Relaxed structures: Nb6PtAl

In Nb6PtAl, one Al atom in 4 was replaced by Ge or Sn. All runs used one cell of 32 atoms, in which the atoms and the lattice relaxed.

Nb6PtAl (Pm-3), relaxed in HSE03:
{"group": "Pm-3", "cell": {"a": 5.159}, "sites": [["Al", "1b", 0.5, 0.5, 0.5], ["Nb", "6g", 0, 0.2483, 0.5], ["Pt", "1a", 0, 0, 0]]}

Ge substituting for Al in Nb6PtAl (Pm-3), 1 in 4, relaxed in r2SCAN:
{"group": "Im-3", "cell": {"a": 10.343}, "sites": [["Al", "6b", 0, 0, 0.5], ["Ge", "2a", 0, 0, 0], ["Nb", "24g", 0, 0.2464, 0.1263], ["Nb", "24g", 0, 0.2517, 0.3743], ["Pt", "8c", 0.25, 0.25, 0.25]]}

Ge substituting for Al in Nb6PtAl (Pm-3), 1 in 4, relaxed in PBEsol:
{"group": "Im-3", "cell": {"a": 10.264}, "sites": [["Al", "6b", 0, 0, 0.5], ["Ge", "2a", 0, 0, 0], ["Nb", "24g", 0, 0.247, 0.1263], ["Nb", "24g", 0, 0.2516, 0.3741], ["Pt", "8c", 0.25, 0.25, 0.25]]}

Ge substituting for Al in Nb6PtAl (Pm-3), 1 in 4, relaxed in r2SCAN+SOC:
{"group": "Im-3", "cell": {"a": 10.342}, "sites": [["Al", "6b", 0, 0, 0.5], ["Ge", "2a", 0, 0, 0], ["Nb", "24g", 0, 0.2475, 0.1262], ["Nb", "24g", 0, 0.2513, 0.3742], ["Pt", "8c", 0.25, 0.25, 0.25]]}

Ge substituting for Al in Nb6PtAl (Pm-3), 1 in 4, relaxed in HSE06:
{"group": "Im-3", "cell": {"a": 10.308}, "sites": [["Al", "6b", 0, 0, 0.5], ["Ge", "2a", 0, 0, 0], ["Nb", "24g", 0, 0.2428, 0.1269], ["Nb", "24g", 0, 0.2524, 0.3745], ["Pt", "8c", 0.25, 0.25, 0.25]]}

Sn substituting for Al in Nb6PtAl (Pm-3), 1 in 4, relaxed in r2SCAN:
{"group": "Im-3", "cell": {"a": 10.381}, "sites": [["Al", "6b", 0, 0, 0.5], ["Nb", "24g", 0, 0.2485, 0.374], ["Nb", "24g", 0, 0.2576, 0.1274], ["Pt", "8c", 0.25, 0.25, 0.25], ["Sn", "2a", 0, 0, 0]]}

Sn substituting for Al in Nb6PtAl (Pm-3), 1 in 4, relaxed in PBEsol:
{"group": "Im-3", "cell": {"a": 10.3}, "sites": [["Al", "6b", 0, 0, 0.5], ["Nb", "24g", 0, 0.2487, 0.374], ["Nb", "24g", 0, 0.2565, 0.1276], ["Pt", "8c", 0.25, 0.25, 0.25], ["Sn", "2a", 0, 0, 0]]}

Sn substituting for Al in Nb6PtAl (Pm-3), 1 in 4, relaxed in r2SCAN+SOC:
{"group": "Im-3", "cell": {"a": 10.38}, "sites": [["Al", "6b", 0, 0, 0.5], ["Nb", "24g", 0, 0.2488, 0.3741], ["Nb", "24g", 0, 0.2566, 0.1273], ["Pt", "8c", 0.25, 0.25, 0.25], ["Sn", "2a", 0, 0, 0]]}

Sn substituting for Al in Nb6PtAl (Pm-3), 1 in 4, relaxed in HSE06:
{"group": "Im-3", "cell": {"a": 10.343}, "sites": [["Al", "6b", 0, 0, 0.5], ["Nb", "24g", 0, 0.2483, 0.3738], ["Nb", "24g", 0, 0.2592, 0.1273], ["Pt", "8c", 0.25, 0.25, 0.25], ["Sn", "2a", 0, 0, 0]]}

Sn substituting for Al in Nb6PtAl (Pm-3), 1 in 4, relaxed in HSE03:
{"group": "Im-3", "cell": {"a": 10.349}, "sites": [["Al", "6b", 0, 0, 0.5], ["Nb", "24g", 0, 0.2483, 0.3739], ["Nb", "24g", 0, 0.2587, 0.1273], ["Pt", "8c", 0.25, 0.25, 0.25], ["Sn", "2a", 0, 0, 0]]}
